Relaxed structures: amorphous SiO2/HfO2 with an oxide layer of 75% Sn and 25% Po

Each slab has the added oxide between SiO2 below and HfO2 above. Learned potentials melted, quenched and relaxed it. DFT then relaxed only its middle, for up to 12 steps.

A slab (Hf24O112Po2Si24Sn6), relaxed in r2SCAN:
168
Lattice="10.5 0 0 0 10.5 0 0 0 29" pbc="T T F"
O 7.592 0.254 5.017
O 5.003 0.852 5.008
O 8.409 8.034 5.022
O 10.147 10.115 5.243
O 2.281 0.068 5.294
O 7.334 5.437 5.394
O 4.732 4.597 5.457
Si 8.635 9.6 5.545
O 6.743 2.852 5.563
Si 6.46 1.243 5.677
O 2.041 4.934 5.731
Si 3.574 0.929 5.806
O 3.147 2.494 5.761
O 9.927 5.965 5.827
Si 8.407 6.592 5.853
Si 6.264 4.363 6.012
Si 3.355 4.049 6.146
Si 0.918 10.482 6.192
Si 0.693 5.272 6.598
O 0.814 1.424 6.914
O 8.428 9.501 7.154
O 3.861 0.274 7.281
O 6.341 0.931 7.27
O 0.218 3.897 7.263
O 7.872 6.981 7.345
O 0.94 9.397 7.396
O 5.873 8.886 7.461
O 6.105 4.55 7.644
O 3.555 4.084 7.771
O 1.153 6.205 7.826
Si 7.405 8.448 7.849
Si 5.293 10.36 7.922
Si 0.314 2.493 8.004
Si 0.939 7.893 8.289
O 9.287 2.164 8.397
Si 4.897 4.13 8.685
O 1.48 2.446 9.1
O 10.019 7.924 9.137
O 2.089 7.718 9.451
O 7.386 8.665 9.484
O 5.401 10.425 9.521
O 4.667 2.78 9.641
O 5.304 5.242 9.806
Si 8.983 2.497 10.017
O 1.85 4.904 10.026
O 7.729 3.461 10.303
Si 1.4 3.397 10.399
Si 6.172 9.295 10.396
O 8.839 0.98 10.545
Si 1.918 6.449 10.509
Si 9.619 7.35 10.623
O 8.333 6.396 10.711
O 5.052 8.191 10.722
O 10.3 3.267 10.764
Hf 6.84 5.096 11.082
Si 4.154 2.604 11.188
O 0.459 6.632 11.211
O 2.546 2.836 11.402
O 3.133 6.525 11.543
O 9.557 8.614 11.781
O 6.783 9.898 11.792
O 4.493 1.179 11.884
Si 4.498 7.291 11.935
O 4.969 3.753 12.04
Sn 8.789 0.104 12.251
O 5.657 6.274 12.387
O 7.449 4.487 13.059
O 4.063 8.214 13.178
Sn 5.769 0.706 13.27
O 10.253 1.113 13.263
O 7.645 1.19 13.486
Si 9.811 8.189 13.45
O 9.264 6.712 13.595
O 0.839 8.39 13.924
Po 4.979 4.436 14.035
O 8.926 9.419 14.043
Po 9.092 4.681 14.142
O 5.626 2.535 14.361
O 5.317 9.908 14.648
Si 4.401 8.577 14.713
Sn 9.376 0.97 15.009
O 3.197 3.892 14.955
O 2.016 6.428 15.154
Si 1.587 7.985 15.319
O 8.55 2.861 15.402
O 5.227 7.338 15.415
O 2.974 8.825 15.463
O 8.169 5.473 15.673
O 7.761 0.47 16.176
Sn 6.7 2.537 16.159
O 5.756 4.478 16.343
Sn 2.411 4.988 16.383
Hf 6.721 6.532 16.444
O 7.848 8.198 16.543
O 0.009 0.832 16.611
O 0.553 8.129 16.559
O 5.286 1.314 16.657
O 0.666 4.379 16.962
Si 7.608 9.672 17.108
O 3.489 5.53 17.992
O 6.809 2.956 18.165
O 6.393 9.73 18.157
O 6.242 6.241 18.341
O 8.94 6.181 18.343
Hf 10.148 7.952 18.317
O 8.839 9.757 18.263
O 3.629 10.008 18.301
Hf 5.048 0.832 18.494
O 4.066 2.758 18.509
Hf 10.32 0.853 18.561
O 9.49 2.764 18.621
Hf 5.325 4.403 18.585
Sn 10.314 4.667 18.749
O 0.947 6.595 19.015
O 0.752 9.448 19.124
O 1.519 1.332 19.441
O 1.469 4.28 19.84
Hf 7.874 2.713 19.934
Hf 2.684 6.134 19.867
Hf 2.578 9.828 19.873
O 6.593 1.024 19.989
Hf 2.763 2.754 20.003
Hf 7.607 6.341 19.994
Hf 7.571 9.66 20.055
O 6.629 4.447 20.153
O 3.373 7.962 20.306
O 6.559 8.011 20.333
O 9.098 8.008 20.301
O 9.132 0.907 20.381
O 3.985 4.576 20.389
O 9.142 4.564 20.441
O 3.859 0.961 20.464
O 2.713 2.741 22.064
O 7.962 2.745 22.075
O 2.71 6.245 22.068
O 7.958 6.247 22.081
O 2.709 9.736 22.064
O 7.956 9.74 22.077
O 5.242 2.74 22.265
O 10.489 2.743 22.269
O 5.24 6.241 22.262
O 10.487 6.242 22.269
O 5.238 9.738 22.27
O 10.485 9.738 22.273
Hf 4.128 0.989 22.547
Hf 4.126 4.49 22.547
Hf 4.123 7.989 22.55
Hf 9.377 0.99 22.559
Hf 9.374 4.491 22.562
Hf 9.371 7.99 22.563
Hf 1.467 2.739 23.652
Hf 6.712 2.739 23.659
Hf 1.461 6.239 23.655
Hf 6.706 6.24 23.662
Hf 1.465 9.736 23.654
Hf 6.71 9.738 23.662
O 2.76 0.987 24.018
O 8.007 0.992 24.03
O 2.76 4.486 24.021
O 8.006 4.487 24.036
O 2.76 7.992 24.028
O 8.006 7.994 24.042
O 0.32 0.99 24.081
O 5.565 0.991 24.081
O 0.319 4.492 24.083
O 5.563 4.492 24.079
O 0.317 7.987 24.086
O 5.563 7.986 24.081

A slab (Hf24O112Po2Si24Sn6), relaxed in r2SCAN:
168
Lattice="10.5 0 0 0 10.5 0 0 0 30" pbc="T T F"
O 1.678 7.81 5.459
O 2.26 10.498 5.692
O 1.025 2.388 5.902
O 9.948 6.637 5.925
O 1.518 5.007 5.957
O 4.038 8.484 6.111
O 7.526 5.428 6.23
Si 1.042 6.544 6.241
Si 2.509 8.99 6.217
Si 2.102 1.363 6.567
O 3.497 2.172 6.557
O 5.747 3.474 6.632
O 5.216 6.1 6.592
O 5.687 0.768 6.717
Si 0.705 3.779 6.677
O 9.637 4.157 6.65
Si 9.001 5.64 6.779
Si 6.244 4.941 7.078
Si 4.938 7.596 7.12
Si 4.978 2.168 7.172
O 6.199 8.6 7.392
O 1.365 6.654 7.84
O 2.074 9.091 7.77
Si 6.011 10.142 7.859
O 1.629 1.094 8.116
O 0.963 3.523 8.279
O 8.922 6.267 8.271
O 7.383 0.137 8.526
O 4.189 7.248 8.488
O 9.574 1.588 8.575
O 6.573 4.87 8.685
O 4.911 2.234 8.815
Si 1.471 7.997 8.765
Si 0.591 2.062 8.919
O 4.709 10.22 8.884
O 10.448 8.305 9.192
Si 8.236 1.189 9.394
O 7.48 2.584 9.619
Si 9.474 7.045 9.573
Si 4.617 1.017 9.873
Si 6.901 4.021 10.037
Si 3.894 7.363 10.086
O 2.342 7.836 10.11
O 0.848 2.077 10.483
O 10.247 5.938 10.519
O 8.301 7.7 10.498
O 8.696 0.479 10.757
O 3.25 1.11 10.752
O 2.992 3.68 10.83
O 4.086 5.971 10.831
O 5.798 0.946 10.98
O 5.606 3.884 10.98
O 8.015 4.729 10.96
O 4.787 8.383 10.975
Si 2.261 2.319 11.218
Si 4.215 4.524 11.499
Si 9.366 5.215 11.697
Si 8.315 7.839 12.128
Si 8.84 0.265 12.336
O 10.086 3.958 12.417
Si 5.245 8.435 12.534
Si 5.87 0.828 12.593
O 6.803 8.012 12.646
O 9.15 9.178 12.593
O 8.974 6.458 12.707
O 1.779 2.401 12.765
O 9.971 1.24 12.938
O 7.425 0.643 13.037
O 5.084 9.982 13.03
O 4.093 4.511 13.099
Si 0.198 2.682 13.246
O 5.305 2.043 13.427
O 4.322 7.614 13.548
Sn 4.026 3.107 14.495
O 0.203 2.954 14.802
Po 2.073 9.932 14.83
O 2.932 1.351 14.987
O 6.152 6.282 15.514
Sn 4.559 7.488 15.525
O 2.752 3.908 15.748
O 7.871 2.528 15.798
O 3.617 9.311 15.877
Po 6.687 0.934 15.971
O 0.844 8.506 16.03
O 5.203 2.795 16.12
O 2.982 6.523 16.062
O 0.877 0.45 16.16
Sn 1.562 2.393 16.202
O 8.387 10.306 16.171
Sn 7.193 6.915 17.043
Hf 9.941 9.647 17.15
O 8.665 5.488 17.185
O 5.641 8.307 17.154
Hf 8.704 3.48 17.309
Sn 1.821 7.354 17.385
O 0.263 3.028 17.542
O 8.822 7.959 17.518
O 5.96 0.726 17.888
Sn 4.707 3.397 17.952
O 0.754 5.814 18.032
O 2.817 2.55 18.168
O 6.681 4.006 18.214
O 8.346 1.826 18.422
O 3.285 10.459 18.64
O 3.542 4.933 18.711
O 3.264 7.714 18.726
O 0.485 8.259 18.725
O 10.316 0.296 18.764
Hf 4.812 9.235 18.869
Hf 1.514 4.143 19.018
Hf 9.455 6.388 18.999
O 7.121 6.544 19.019
O 9.693 4.171 19.314
O 6.855 9.438 19.53
Hf 6.799 1.022 19.779
O 5.111 2.553 19.75
Hf 9.745 2.094 19.938
Hf 3.126 1.264 20.014
O 1.282 2.55 20.216
Hf 6.926 4.359 20.235
Hf 3.608 6.339 20.198
Hf 10.45 9.469 20.293
O 5.012 7.895 20.436
O 9.061 7.966 20.366
O 4.953 0.251 20.638
O 7.871 2.631 20.635
O 1.785 5.544 20.612
Hf 7.048 7.787 20.676
O 1.627 0.015 20.817
O 8.816 0.304 20.763
O 5.249 5.334 20.818
O 8.347 5.64 20.833
O 3.354 4.01 22.433
O 6.856 4.01 22.434
O 10.356 4.012 22.436
O 3.356 9.26 22.421
O 6.853 9.262 22.422
O 10.356 9.265 22.42
O 3.355 1.286 22.616
O 6.855 1.287 22.62
O 10.355 1.291 22.617
O 3.356 6.534 22.627
O 6.856 6.535 22.625
O 10.356 6.537 22.616
Hf 1.604 0.172 22.903
Hf 5.104 0.17 22.902
Hf 8.605 0.173 22.902
Hf 1.605 5.42 22.916
Hf 5.105 5.42 22.918
Hf 8.606 5.419 22.918
Hf 3.355 2.752 24.012
Hf 6.855 2.752 24.014
Hf 10.356 2.753 24.016
Hf 3.356 8.008 24.009
Hf 6.856 8.009 24.008
Hf 10.356 8.007 24.003
O 1.605 1.603 24.434
O 5.104 1.604 24.432
O 8.605 1.603 24.436
O 1.606 4.046 24.388
O 5.104 4.045 24.387
O 8.604 4.045 24.39
O 1.601 6.858 24.438
O 5.106 6.859 24.441
O 8.609 6.859 24.438
O 1.604 9.298 24.374
O 5.103 9.299 24.375
O 8.602 9.298 24.371

A slab (Hf24O112Po2Si24Sn6), relaxed in r2SCAN:
168
Lattice="10.5 0 0 0 10.5 0 0 0 30" pbc="T T F"
O 0.426 2.668 5.439
O 5.72 2.302 5.504
O 3.056 2.138 5.561
O 8.345 2.953 5.592
O 6.562 4.777 6.07
Si 6.883 3.196 6.199
Si 9.728 3.36 6.3
Si 4.426 1.811 6.352
Si 1.737 2.535 6.395
O 10.031 4.957 6.425
O 4.343 6.039 6.394
O 3.531 8.483 6.473
O 1.696 6.511 6.573
O 4.562 0.267 6.729
Si 3.181 6.99 6.974
Si 5.746 5.693 7.119
O 1.871 3.975 7.164
Si 0.891 5.282 7.265
O 1.403 1.349 7.471
O 6.633 6.939 7.607
Si 4.098 9.515 7.595
O 4.299 2.592 7.775
O 6.863 2.815 7.794
O 9.836 2.84 7.854
O 9.449 0.381 8.329
Si 0.095 1.511 8.427
O 5.412 4.876 8.48
O 5.341 8.984 8.485
Si 5.512 3.273 8.594
O 3.284 7.019 8.609
O 7.892 8.933 8.656
O 2.936 9.624 8.747
O 0.522 5.616 8.803
Si 6.588 8.017 8.811
Si 8.35 10.241 9.411
O 7.169 0.821 9.616
Si 2.924 8.261 9.662
O 0.564 1.673 9.961
O 5.464 2.751 10.095
O 1.416 7.842 10.099
Si 1.038 6.24 10.194
O 6.721 7.483 10.323
Si 6.712 1.928 10.69
O 2.404 5.505 10.774
O 7.925 2.977 10.89
O 3.805 8.384 11.013
O 8.419 9.571 10.957
O 10.464 6.231 11.398
Si 0.861 2.175 11.475
Si 7.378 8.41 11.518
O 2.231 3.028 11.565
O 10.281 3.31 11.896
O 6.259 1.308 12.095
Si 2.606 4.516 12.057
Si 8.732 3.378 12.23
O 6.067 8.915 12.316
O 0.803 0.938 12.485
O 8.211 7.491 12.537
Si 4.464 8.706 12.491
O 8.297 4.848 12.673
O 4.056 4.378 12.761
Po 0.973 7.096 13.065
O 3.845 10.014 13.154
O 1.738 5.256 13.271
O 8.327 2.273 13.366
O 4.048 7.402 13.443
Si 6.767 1.827 13.548
Si 8.355 6.207 13.484
O 5.966 3.151 13.985
Si 4.382 3.457 14.07
O 3.492 2.121 14.164
O 9.858 6.465 14.189
O 9.533 9.91 14.26
Sn 0.375 0.864 14.414
O 6.562 0.647 14.597
O 7.31 6.136 14.686
Sn 3.762 0.28 14.986
O 0.023 2.698 15.005
O 1.595 7.353 15.152
O 1.835 0.004 15.34
Sn 7.977 10.077 15.449
O 4.087 4.263 15.482
Po 3.778 7.151 15.519
O 6.793 8.563 15.453
O 4.118 9.013 15.946
Si 7.133 7.085 16.014
Hf 0.047 6.582 16.355
O 4.626 1.269 16.545
O 5.77 6.521 16.72
O 8.593 7.238 16.737
O 8.862 0.574 16.802
Sn 0.184 3.406 16.823
O 9.386 4.938 16.851
O 1.459 5.128 16.859
Sn 3.642 2.981 16.954
O 1.808 2.211 17.218
O 0.434 7.318 18.146
O 9.933 2.433 18.383
O 3.734 4.455 18.413
O 3.597 7.061 18.49
O 6.985 1.899 18.63
O 7.04 4.623 18.645
O 7.039 9.867 18.646
O 3.556 9.945 18.671
O 0.209 10.249 18.73
Hf 8.714 0.738 18.815
O 3.739 1.939 18.776
Hf 8.717 5.808 18.823
O 7.101 7.093 18.803
Sn 1.964 0.735 18.886
Hf 1.914 5.9 18.909
Hf 5.4 6.028 18.873
Hf 5.39 0.675 19.012
O 0.126 4.878 19.113
O 9.071 7.411 20.141
Hf 3.575 8.533 20.145
Hf 0.152 8.667 20.098
O 1.694 2.264 20.188
Hf 7.052 3.268 20.186
Hf 7.161 8.547 20.175
Hf 3.652 3.347 20.272
Hf 10.398 3.265 20.253
O 1.805 7.452 20.302
O 5.294 7.438 20.37
O 5.36 2.123 20.546
O 8.764 2.086 20.501
O 5.288 4.716 20.58
O 8.696 4.68 20.625
O 2.166 4.797 20.623
O 5.358 9.933 20.622
O 8.848 9.909 20.554
O 1.905 9.982 20.648
O 0.105 3.568 22.306
O 3.607 3.569 22.302
O 7.114 3.566 22.306
O 0.104 8.82 22.295
O 3.606 8.821 22.296
O 7.11 8.816 22.298
O 0.104 0.847 22.489
O 3.608 0.847 22.492
O 7.108 0.843 22.487
O 0.103 6.094 22.497
O 3.604 6.093 22.499
O 7.107 6.093 22.498
Hf 1.852 4.979 22.788
Hf 5.355 4.981 22.79
Hf 8.855 4.976 22.793
Hf 1.854 10.232 22.776
Hf 5.356 10.23 22.779
Hf 8.856 10.226 22.775
Hf 0.104 2.312 23.885
Hf 3.607 2.315 23.884
Hf 7.108 2.309 23.885
Hf 0.103 7.568 23.881
Hf 3.603 7.569 23.882
Hf 7.106 7.566 23.884
O 1.852 8.86 24.248
O 1.855 1.165 24.304
O 5.36 1.165 24.308
O 8.854 1.16 24.305
O 1.857 3.606 24.259
O 5.354 3.607 24.259
O 8.856 3.603 24.267
O 1.852 6.419 24.312
O 5.355 6.421 24.311
O 8.853 6.417 24.315
O 5.351 8.861 24.254
O 8.855 8.858 24.254

A slab (Hf24O112Po2Si24Sn6), relaxed in r2SCAN:
168
Lattice="10.5 0 0 0 10.5 0 0 0 30" pbc="T T F"
O 8.34 2.939 5.465
O 9.342 5.638 5.705
O 2.795 9.296 5.896
O 0.24 7.899 6.029
O 4.373 0.968 6.053
O 0.444 3.66 6.064
Si 9.357 4.074 6.151
O 2.63 5.498 6.17
O 7.881 7.636 6.426
O 5.598 9.187 6.476
O 5.832 3.13 6.594
Si 9.432 7.019 6.572
Si 4.148 9.952 6.601
O 2.979 3.093 6.67
Si 1.805 4.212 6.795
O 5.072 6.774 6.763
Si 1.552 8.604 6.768
Si 4.413 2.364 6.902
Si 7.42 2.819 6.874
Si 6.339 7.835 7.04
Si 3.541 6.37 7.218
O 8.438 3.956 7.549
O 2.469 7.542 7.633
O 0.802 9.751 7.632
O 7.462 1.465 7.807
O 9.897 6.681 8.113
O 3.784 10.035 8.193
O 1.189 4.68 8.252
O 4.423 2.023 8.49
O 3.766 5.393 8.493
O 6.7 7.83 8.617
Si 0.62 0.262 8.871
O 9.77 1.144 8.858
O 1.883 1.278 8.872
Si 3.447 0.871 9.055
Si 0.252 5.694 9.113
Si 8.202 1.289 9.261
O 1.037 6.821 9.954
O 9.885 4.821 10.129
Si 4.155 5.421 10.1
Si 6.571 7.335 10.141
O 5.662 5.978 10.219
O 8.092 10.406 10.22
O 7.665 2.439 10.282
O 0.65 9.954 10.259
O 3.772 0.515 10.567
O 8.028 7.059 10.741
O 3.993 3.971 10.835
O 5.793 8.553 10.898
O 3.24 6.326 11.12
Si 1.736 6.84 11.395
Sn 9.146 5.728 11.692
Si 0.992 9.687 11.799
Si 8.541 10.313 11.787
Si 7.818 2.608 11.919
O 1.861 8.354 11.909
Si 3.546 0.593 12.151
O 8.841 1.34 12.29
O 8.277 4.08 12.292
Si 3.519 3.64 12.368
O 0.693 6.123 12.435
Si 5.82 9.004 12.45
O 9.914 9.496 12.386
O 1.957 0.302 12.464
O 3.837 2.087 12.638
O 7.343 9.669 12.672
O 2.031 3.954 12.806
O 4.629 10.069 12.787
O 6.544 2.286 12.884
O 5.671 7.699 13.33
O 8.744 6.66 13.366
O 4.461 4.431 13.507
Hf 1.213 4.958 14.342
O 10.013 4.046 14.444
O 2.994 6.752 14.426
Sn 5.847 3.246 14.505
O 6.623 5.196 14.466
Sn 4.985 6.332 14.48
Hf 9.729 8.088 14.507
O 1.134 8.636 14.619
Sn 8.584 5.313 15.073
Po 7.951 0.678 15.166
O 6.425 9.879 15.208
O 4.59 1.719 15.256
O 0.01 6.376 15.262
Si 2.375 7.963 15.403
O 7.651 3.052 15.492
O 9.464 9.911 15.533
O 8.206 7.388 15.685
O 3.303 9.302 15.707
O 2.285 4.376 16.025
O 5.125 7.204 16.228
Hf 4.861 10.396 16.27
O 5.265 3.859 16.43
O 1.801 1.581 16.641
Hf 3.477 2.795 16.778
O 1.949 7.269 16.799
O 7.176 1.119 17.079
O 8.142 5.174 17.091
Po 1.317 10.33 17.397
Sn 7.085 3.47 17.462
Sn 8.09 7.27 17.649
O 4.374 1.217 17.817
Si 5.057 7.507 17.81
Hf 1.928 5.49 17.879
O 4.906 9.158 17.974
O 8.003 9.215 17.992
O 0.499 4.183 18.407
O 9.87 7.158 18.44
O 3.261 3.936 18.487
O 3.78 6.787 18.509
O 6.376 6.948 18.545
O 10.292 0.287 18.685
O 8.507 2.659 18.698
Hf 8.113 0.414 18.798
O 6.08 3.75 19.123
O 2.312 0.174 19.164
Hf 4.581 0.171 19.67
O 6.495 0.424 19.828
Hf 9.852 3.608 19.834
O 1.585 6.166 19.769
Hf 4.467 3.752 20.099
Hf 10.397 7.234 20.294
Hf 3.172 7.287 20.409
O 1.516 8.558 20.46
Hf 0.707 10.468 20.587
O 4.18 1.874 20.726
O 4.233 8.969 20.728
O 10.233 1.857 20.77
O 9.579 5.395 20.75
O 9.641 9.146 20.765
O 4.168 5.542 20.866
O 2.794 0.191 22.461
O 8.045 0.19 22.451
O 2.794 3.69 22.46
O 8.046 3.689 22.451
O 2.796 7.188 22.462
O 8.047 7.189 22.45
O 0.074 7.187 22.649
O 0.072 0.185 22.652
O 5.32 0.185 22.656
O 0.073 3.686 22.651
O 5.32 3.685 22.656
O 5.321 7.184 22.654
Hf 4.207 1.936 22.948
Hf 9.46 1.935 22.936
Hf 4.207 5.435 22.947
Hf 9.459 5.436 22.935
Hf 4.209 8.935 22.946
Hf 9.46 8.935 22.935
Hf 1.542 0.184 24.044
Hf 6.796 0.184 24.038
Hf 1.542 3.685 24.043
Hf 6.796 3.684 24.038
Hf 1.542 7.185 24.043
Hf 6.796 7.184 24.037
O 2.837 1.938 24.42
O 8.089 1.938 24.408
O 2.837 5.435 24.419
O 8.089 5.437 24.406
O 2.837 8.937 24.417
O 8.088 8.937 24.405
O 0.396 1.935 24.464
O 5.65 1.934 24.469
O 0.395 5.436 24.465
O 5.649 5.435 24.468
O 0.395 8.934 24.465
O 5.649 8.934 24.468

A slab (Hf24O112Po2Si24Sn6), relaxed in r2SCAN:
168
Lattice="10.5 0 0 0 10.5 0 0 0 29" pbc="T T F"
O 6.88 1.986 5.072
O 9.453 3.037 5.062
O 0.9 5.006 5.165
O 8.8 5.603 5.286
O 7.811 8.13 5.307
O 8.746 0.333 5.445
O 3.539 5.602 5.463
Si 8.409 1.913 5.648
O 6.226 5.941 5.565
O 4.389 0.881 5.724
Si 9.922 4.499 5.682
O 1.839 7.519 5.676
O 4.967 3.49 5.771
Si 2.026 5.938 5.929
Si 7.684 6.596 5.908
Si 5.539 1.998 5.995
O 10.185 8.838 5.994
O 2.057 10.131 5.976
Si 4.941 5.082 6.082
Si 8.664 9.329 6.055
Si 1.22 8.806 6.419
Si 3.386 0.126 6.766
O 8.416 2.32 7.219
O 10.035 4.465 7.311
O 5.978 1.661 7.541
O 1.813 5.718 7.53
O 7.998 6.759 7.523
O 3.985 9.291 7.452
O 8.048 9.364 7.575
O 4.933 5.23 7.685
O 3.024 1.074 8.009
O 1.264 8.725 8.04
O 1.68 3.224 8.108
Si 0.859 4.606 8.225
O 5.887 7.891 8.234
Si 7.259 2.281 8.334
Si 7.469 8.053 8.375
Si 4.512 8.521 8.753
Si 2.816 2.397 8.88
O 6.796 3.725 8.879
O 10.179 0.129 8.988
Si 5.304 4.345 8.977
O 4.207 3.167 9.109
Si 0.588 9.322 9.348
O 7.794 1.373 9.536
O 3.681 7.393 9.574
O 0.39 4.879 9.73
O 4.846 9.681 9.918
O 7.705 8.057 9.977
Si 9.189 0.82 10.094
O 10.197 8.198 10.082
O 5.276 5.348 10.231
O 2.214 2.043 10.329
O 1.694 9.748 10.438
O 2.736 5.214 10.693
Si 3.988 6.215 10.674
O 10.023 2.019 10.777
Si 8.883 8.549 10.974
Si 1.19 5.067 11.132
O 8.831 10.164 11.164
Si 1.009 2.223 11.381
Si 4.957 10.01 11.503
O 0.641 6.338 11.861
O 5.721 0.852 11.996
O 1.042 3.7 12.025
Si 1.909 10.061 11.994
O 4.244 6.701 12.185
O 3.489 10.094 12.214
O 5.706 8.816 12.32
O 1.296 1.024 12.444
O 8.965 7.94 12.473
O 1.252 9.072 13.082
Si 5.231 7.496 13.184
Sn 0.252 7.403 13.42
O 6.659 6.861 13.618
Sn 6.176 0.799 13.945
O 7.784 10.224 13.988
Sn 7.765 8.304 14.427
O 5.721 2.644 14.474
O 4.465 7.897 14.533
O 1.115 6.274 14.723
O 9.521 7.689 15.046
Po 2.165 0.18 15.149
O 4.874 0.057 15.24
O 0.345 0.81 15.636
Po 9.86 2.76 15.916
Sn 4.596 2.817 16.048
O 6.835 8.466 16.207
O 2.576 9.023 16.229
O 2.884 1.721 16.318
O 8.171 1.784 16.268
Hf 4.84 8.758 16.261
O 3.923 4.598 16.355
O 8.946 4.85 16.449
Hf 0.062 6.211 16.404
O 1.074 4.611 16.851
O 4.13 7.246 17.709
O 4.851 2.336 17.919
O 10.046 2.561 17.884
Hf 2.78 5.115 17.877
O 1.469 6.899 17.968
O 9.359 6.983 17.958
O 4.185 10.074 18.001
O 9.297 10.166 18.106
O 6.818 6.71 18.227
O 6.813 10.27 18.227
O 7.187 3.337 18.301
Sn 8.042 5.129 18.294
O 1.607 10.284 18.34
Hf 8.141 1.398 18.387
Sn 2.733 8.58 18.47
Hf 8.033 8.569 18.456
Hf 2.952 1.375 18.555
O 2.267 3.25 18.578
O 4.346 4.964 19.304
O 9.582 4.909 19.54
Hf 0.459 3.268 19.644
Hf 5.364 6.729 19.649
Hf 5.594 3.23 19.66
Hf 0.158 6.773 19.703
Hf 5.431 10.229 19.713
Hf 0.078 10.293 19.707
O 9.485 1.529 19.938
O 4.223 8.453 19.971
O 9.451 8.477 19.973
O 4.241 1.407 20.065
O 6.789 1.5 20.098
O 1.505 5.128 20.09
O 1.493 8.411 20.114
O 6.767 8.494 20.098
O 1.511 1.474 20.152
O 6.747 5.015 20.167
O 0.379 3.237 21.789
O 5.63 3.241 21.797
O 0.378 6.74 21.789
O 5.63 6.742 21.796
O 0.38 10.241 21.793
O 5.631 10.244 21.797
O 2.91 3.243 21.984
O 8.159 3.244 21.99
O 2.909 6.741 21.989
O 8.159 6.745 21.996
O 2.911 10.24 21.988
O 8.161 10.246 21.991
Hf 1.796 1.491 22.27
Hf 7.045 1.494 22.28
Hf 1.797 4.99 22.271
Hf 7.047 4.994 22.281
Hf 1.797 8.491 22.272
Hf 7.048 8.495 22.279
Hf 4.381 3.241 23.38
Hf 9.635 3.241 23.378
Hf 4.384 6.74 23.381
Hf 9.637 6.741 23.38
Hf 4.383 10.241 23.38
Hf 9.634 10.243 23.379
O 0.433 1.492 23.749
O 0.433 4.989 23.746
O 0.433 8.486 23.748
O 3.238 1.494 23.796
O 5.681 1.491 23.756
O 8.49 1.495 23.804
O 3.238 4.991 23.801
O 5.681 4.992 23.755
O 8.492 4.992 23.807
O 3.239 8.492 23.802
O 5.681 8.491 23.752
O 8.491 8.497 23.806
